Relaxed structures: amorphous Zr67Al33 oxide

A learned potential made each cell by melting and quenching, and DFT then relaxed it at 0 K.

A cell of the glass, with its volume free (Al12O66Zr24), relaxed in r2SCAN+rVV10:
102
Lattice="10.6952 0 0 0 10.6952 0 0 0 10.6952" pbc="T T T"
O 6.449 0.65 0.343
O 5.907 6.721 0.38
Zr 10.645 9.983 0.423
Al 1.09 7.347 0.464
O 1.114 0.887 0.596
Al 0.602 2.506 0.903
O 4.089 8.276 1.032
Al 1.982 4.798 1.138
O 9.541 2.535 1.273
O 4.244 2.49 1.416
O 0.542 5.83 1.428
O 6.811 3.019 1.476
Zr 5.293 4.513 1.61
O 1.229 8.722 1.651
Al 5.637 1.298 1.774
Al 5.642 7.721 1.858
O 9.352 10.26 1.867
O 1.657 3.178 2.2
O 3.391 5.249 2.16
O 8.529 5.07 2.321
O 4.247 0.334 2.477
Zr 3.028 9.356 2.542
O 7.304 8.243 2.557
O 5.985 6.146 2.837
Al 10.322 5.46 2.909
O 6.893 1.049 3.01
Zr 8.367 2.95 3.004
Al 7.848 6.556 3.004
Zr 3.041 1.892 3.212
O 4.828 8.54 3.267
Zr 8.193 10.186 3.422
O 1.83 0.309 3.51
O 9.569 6.941 3.578
O 4.662 3.528 3.654
O 10.005 3.861 3.858
O 1.185 5.426 3.956
O 9.024 1.354 4.246
Zr 3.125 4.94 4.233
O 2.472 8.68 4.355
O 7.168 3.758 4.525
O 9.766 9.503 4.732
Zr 5.729 7.712 4.768
O 2.307 3.123 4.923
O 7.486 6.566 4.945
Al 5.641 2.804 5.047
O 4.286 1.368 5.056
O 4.168 6.37 5.13
O 6.954 9.428 5.073
Zr 1.059 9.966 5.169
Zr 0.429 4.155 5.545
Zr 9.533 7.604 5.516
Al 7.837 4.967 5.606
O 6.747 1.607 5.839
O 0.695 7.733 5.825
Al 8.499 1.593 5.896
O 4.655 8.688 6.141
Zr 5.492 10.617 6.092
O 1.227 1.052 6.189
O 9.499 5.449 6.153
Zr 2.743 7.517 6.229
O 1.975 5.423 6.31
O 4.796 3.505 6.451
O 9.409 2.941 6.613
Zr 3.062 2.203 6.792
O 2.127 9.38 6.914
O 9.22 0.427 7.007
O 7.193 4.583 7.157
O 1.074 3.379 7.386
O 4.107 0.46 7.505
O 9.25 8.051 7.637
O 6.731 10.575 7.758
Zr 0.103 1.517 7.935
O 2.925 6.779 8.122
Zr 8.934 4.303 8.284
O 3.401 3.689 8.378
Zr 5.543 4.11 8.39
Zr 8.525 9.805 8.428
Zr 1.89 5.058 8.458
O 2.102 1.474 8.642
O 5.489 6.211 8.642
O 10.631 5.591 8.673
Zr 2.455 10.044 8.797
O 4.359 8.959 8.942
O 0.26 10.332 8.901
Al 9.706 7.038 9.028
O 5.243 2.096 9.14
O 9.75 2.699 9.306
O 8.266 6.09 9.298
O 7.366 3.545 9.412
Zr 5.477 10.603 9.388
O 7.103 8.713 9.482
Al 6.801 6.979 9.569
Zr 3.958 7.259 9.907
O 8.839 0.266 10.031
O 2.011 8.498 9.984
Zr 3.472 2.374 10.119
O 3.689 0.345 10.302
O 4.643 4.361 10.433
O 10.219 7.936 10.412
O 1.614 3.591 10.481
O 2.3 6.056 10.486
Zr 8.053 2.067 10.597

A cell of the glass, with its volume free (Al12O66Zr24), relaxed in r2SCAN+rVV10:
102
Lattice="10.6292 0 0 0 10.6292 0 0 0 10.6292" pbc="T T T"
O 7.603 4.038 0.117
O 4.312 0.256 0.151
O 7.04 0.434 0.206
Al 8.933 2.892 0.299
O 3.46 8.2 0.376
O 8.754 9.127 0.49
O 10.534 3.431 0.804
Zr 3.797 4.351 0.849
O 7.588 6.442 0.76
O 5.971 8.802 0.794
Zr 5.664 1.77 0.915
Al 8.711 0.303 1.075
Zr 1.385 1.924 1.117
O 0.787 8.261 1.255
Al 2.305 7.217 1.364
O 10.506 0.351 1.577
O 3.585 2.342 1.612
Al 7.009 4.928 1.628
Zr 4.213 9.515 1.719
O 8.166 2.021 1.775
O 5.667 3.722 1.904
O 2.731 5.63 2.228
Zr 7.02 7.828 2.166
O 2.378 0.197 2.319
Al 0.954 9.726 2.298
O 5.916 6.075 2.616
O 5.178 0.678 2.796
O 2.843 8.268 2.781
O 8.263 4.694 2.946
O 1.562 2.863 2.97
O 7.81 9.989 2.959
O 5.459 8.791 3.359
O 8.612 7.557 3.494
Zr 3.349 1.716 3.599
Zr 8.231 2.761 3.786
Zr 1.811 4.691 3.816
Al 5.284 4.924 3.909
O 0.147 9.556 3.856
O 3.787 3.849 4.027
Al 9.049 9.185 3.961
Al 6.334 10.492 3.951
O 9.797 1.604 4.151
O 0.167 5.857 4.183
Zr 3.874 7.877 4.592
O 6.43 3.86 4.686
Zr 8.928 5.799 4.709
O 7.024 1.423 4.779
O 2.6 6.345 5.014
O 5.291 6.303 5.065
O 3.291 9.751 5.07
O 1.902 1.502 5.153
Zr 0.174 0.446 5.334
O 4.416 1.512 5.428
O 9.032 3.845 5.374
O 8.953 9.77 5.645
O 6.187 9.999 5.668
Al 5.718 2.691 5.782
O 1.304 4.033 5.785
O 7.873 7.226 6.046
O 0.479 8.065 6.507
Zr 1.288 6.144 6.557
O 4.479 8.171 6.582
Zr 2.649 2.562 6.735
Zr 4.376 10.23 6.725
Zr 7.505 0.591 6.837
O 4.416 3.561 6.826
O 9.86 5.802 6.78
O 9.488 1.529 6.924
Zr 5.977 6.845 6.923
Zr 10.161 3.643 7.104
O 1.004 10.407 7.145
Zr 9.226 8.262 7.171
O 6.657 2.416 7.283
O 4.476 5.77 7.794
O 3.539 1.187 7.94
O 0.953 2.301 7.907
Al 1.526 8.846 7.874
O 7.03 5.262 8.027
O 2.174 7.195 8.046
O 1.277 4.751 8.086
O 6.069 10.447 8.144
O 8.619 10.065 8.2
Zr 5.459 4.064 8.501
O 3.16 9.403 8.509
Zr 10.515 0.618 8.679
O 8.241 7.652 8.848
O 5.699 7.876 8.854
O 9.521 4.068 9.055
O 0.189 8.995 9.096
Zr 3.828 7.137 9.245
Al 3.195 0.308 9.428
Zr 8.294 5.723 9.59
Zr 6.977 9.32 9.613
O 1.585 0.716 10.016
O 4.969 2.843 10.022
Zr 0.795 4.772 9.993
O 9.325 1.365 10.142
O 4.89 5.417 10.201
O 10.152 6.439 10.248
O 2.257 3.441 10.506
O 2.296 6.074 10.525
Al 10.197 8.203 10.572
